Relaxed crystal structures

Mg2Pd5Pb (P4/mmm), relaxed in r2SCAN:
{"group": "P4/mmm", "cell": {"a": 4.168, "c": 7.487}, "sites": [["Pb", "1a", 0, 0, 0], ["Pd", "1c", 0.5, 0.5, 0], ["Pd", "4i", 0, 0.5, 0.2668], ["Mg", "1b", 0, 0, 0.5], ["Mg", "1d", 0.5, 0.5, 0.5]]}

Li2Pd5Pb (P4/mmm), relaxed in r2SCAN:
{"group": "P4/mmm", "cell": {"a": 4.214, "c": 6.728}, "sites": [["Pb", "1a", 0, 0, 0], ["Pd", "1c", 0.5, 0.5, 0], ["Pd", "4i", 0, 0.5, 0.282], ["Li", "1b", 0, 0, 0.5], ["Li", "1d", 0.5, 0.5, 0.5]]}

Li3Pd4Pb (P4/mmm), relaxed in PBEsol:
{"group": "P4/mmm", "cell": {"a": 4.201, "c": 6.521}, "sites": [["Pb", "1a", 0, 0, 0], ["Li", "1c", 0.5, 0.5, 0], ["Pd", "4i", 0, 0.5, 0.2735], ["Li", "1b", 0, 0, 0.5], ["Li", "1d", 0.5, 0.5, 0.5]]}

Li3Pd4Pb (P4/mmm), relaxed in r2SCAN:
{"group": "P4/mmm", "cell": {"a": 4.235, "c": 6.564}, "sites": [["Pb", "1a", 0, 0, 0], ["Li", "1c", 0.5, 0.5, 0], ["Pd", "4i", 0, 0.5, 0.2735], ["Li", "1b", 0, 0, 0.5], ["Li", "1d", 0.5, 0.5, 0.5]]}

Mg2Pd5Pb (P4/mmm), relaxed in r2SCAN:
{"group": "P4/mmm", "cell": {"a": 4.225, "c": 7.349}, "sites": [["Pb", "1a", 0, 0, 0], ["Mg", "1c", 0.5, 0.5, 0], ["Pd", "4i", 0, 0.5, 0.2533], ["Mg", "1b", 0, 0, 0.5], ["Pd", "1d", 0.5, 0.5, 0.5]]}

YPd6Pb (Fm-3m), relaxed in PBEsol:
{"group": "Fm-3m", "cell": {"a": 8.091}, "sites": [["Pb", "4a", 0, 0, 0], ["Y", "4b", 0.5, 0.5, 0.5], ["Pd", "24d", 0, 0.25, 0.25]]}

CaPd6Pb (Fm-3m), relaxed in PBEsol:
{"group": "Fm-3m", "cell": {"a": 8.071}, "sites": [["Pb", "4a", 0, 0, 0], ["Ca", "4b", 0.5, 0.5, 0.5], ["Pd", "24d", 0, 0.25, 0.25]]}

Pd6CdPb (Fm-3m), relaxed in PBEsol:
{"group": "Fm-3m", "cell": {"a": 7.993}, "sites": [["Pb", "4a", 0, 0, 0], ["Cd", "4b", 0.5, 0.5, 0.5], ["Pd", "24d", 0, 0.25, 0.25]]}

MgPd6Pb (Fm-3m), relaxed in r2SCAN:
{"group": "Fm-3m", "cell": {"a": 8.012}, "sites": [["Pb", "4a", 0, 0, 0], ["Mg", "4b", 0.5, 0.5, 0.5], ["Pd", "24d", 0, 0.25, 0.25]]}

Li3Pd4Pb (I4/mmm), relaxed in r2SCAN:
{"group": "I4/mmm", "cell": {"a": 4.258, "c": 12.996}, "sites": [["Pb", "2a", 0, 0, 0], ["Li", "2b", 0, 0, 0.5], ["Pd", "8g", 0, 0.5, 0.1371], ["Li", "4e", 0, 0, 0.2528]]}

Li3Pd4Pb (Cmmm), relaxed in r2SCAN:
{"group": "Cmmm", "cell": {"a": 6.665, "b": 8.498, "c": 4.216}, "sites": [["Li", "2a", 0, 0, 0], ["Li", "4j", 0, 0.2499, 0.5], ["Pd", "4e", 0.25, 0.25, 0], ["Pd", "4h", 0.2278, 0, 0.5], ["Pb", "2b", 0.5, 0, 0]]}

Li3Pd4Pb (I4/mmm), relaxed in r2SCAN:
{"group": "I4/mmm", "cell": {"a": 5.881, "c": 7.023}, "sites": [["Pb", "2a", 0, 0, 0], ["Li", "2b", 0, 0, 0.5], ["Li", "4c", 0, 0.5, 0], ["Pd", "8f", 0.25, 0.25, 0.25]]}
